Relaxed structures: La4PSe3

Biaxial strain was applied to La4PSe3 in the (001) plane. Positive strain is tensile. The atoms and the rest of the lattice relaxed, so that the only stress is the imposed one.

La4PSe3 (I4/mmm), relaxed in PBEsol:
{"group": "I4/mmm", "cell": {"a": 6.006, "c": 12.02}, "sites": [["La", "4c", 0, 0.5, 0], ["La", "4e", 0, 0, 0.2422], ["P", "2a", 0, 0, 0], ["Se", "2b", 0, 0, 0.5], ["Se", "4d", 0, 0.5, 0.25]]}

La4PSe3 (I4/mmm), +0.75% biaxial strain in the (001) plane, relaxed in r2SCAN:
{"group": "I4/mmm", "cell": {"a": 6.139, "c": 12.174}, "sites": [["La", "4c", 0, 0.5, 0], ["La", "4e", 0, 0, 0.2407], ["P", "2a", 0, 0, 0], ["Se", "2b", 0, 0, 0.5], ["Se", "4d", 0, 0.5, 0.25]]}

La4PSe3 (I4/mmm), +0.75% biaxial strain in the (001) plane, relaxed in PBEsol:
{"group": "I4/mmm", "cell": {"a": 6.051, "c": 12.002}, "sites": [["La", "4c", 0, 0.5, 0], ["La", "4e", 0, 0, 0.2423], ["P", "2a", 0, 0, 0], ["Se", "2b", 0, 0, 0.5], ["Se", "4d", 0, 0.5, 0.25]]}

La4PSe3 (I4/mmm), +1.5% biaxial strain in the (001) plane, relaxed in r2SCAN:
{"group": "I4/mmm", "cell": {"a": 6.185, "c": 12.151}, "sites": [["La", "4c", 0, 0.5, 0], ["La", "4e", 0, 0, 0.2408], ["P", "2a", 0, 0, 0], ["Se", "2b", 0, 0, 0.5], ["Se", "4d", 0, 0.5, 0.25]]}

La4PSe3 (I4/mmm), +1.5% biaxial strain in the (001) plane, relaxed in PBEsol:
{"group": "I4/mmm", "cell": {"a": 6.096, "c": 11.983}, "sites": [["La", "4c", 0, 0.5, 0], ["La", "4e", 0, 0, 0.2423], ["P", "2a", 0, 0, 0], ["Se", "2b", 0, 0, 0.5], ["Se", "4d", 0, 0.5, 0.25]]}

La4PSe3 (I4/mmm), +2.25% biaxial strain in the (001) plane, relaxed in r2SCAN:
{"group": "I4/mmm", "cell": {"a": 6.231, "c": 12.129}, "sites": [["La", "4c", 0, 0.5, 0], ["La", "4e", 0, 0, 0.2408], ["P", "2a", 0, 0, 0], ["Se", "2b", 0, 0, 0.5], ["Se", "4d", 0, 0.5, 0.25]]}

La4PSe3 (I4/mmm), +2.25% biaxial strain in the (001) plane, relaxed in PBEsol:
{"group": "I4/mmm", "cell": {"a": 6.142, "c": 11.965}, "sites": [["La", "4c", 0, 0.5, 0], ["La", "4e", 0, 0, 0.2424], ["P", "2a", 0, 0, 0], ["Se", "2b", 0, 0, 0.5], ["Se", "4d", 0, 0.5, 0.25]]}

La4PSe3 (I4/mmm), +2.25% biaxial strain in the (001) plane, other dimensions held, relaxed in r2SCAN:
{"group": "I4/mmm", "cell": {"a": 6.231, "c": 12.198}, "sites": [["La", "4c", 0, 0.5, 0], ["La", "4e", 0, 0, 0.2404], ["P", "2a", 0, 0, 0], ["Se", "2b", 0, 0, 0.5], ["Se", "4d", 0, 0.5, 0.25]]}

La4PSe3 (I4/mmm), +2.25% biaxial strain in the (001) plane, other dimensions held, relaxed in PBEsol:
{"group": "I4/mmm", "cell": {"a": 6.142, "c": 12.02}, "sites": [["La", "4c", 0, 0.5, 0], ["La", "4e", 0, 0, 0.2421], ["P", "2a", 0, 0, 0], ["Se", "2b", 0, 0, 0.5], ["Se", "4d", 0, 0.5, 0.25]]}
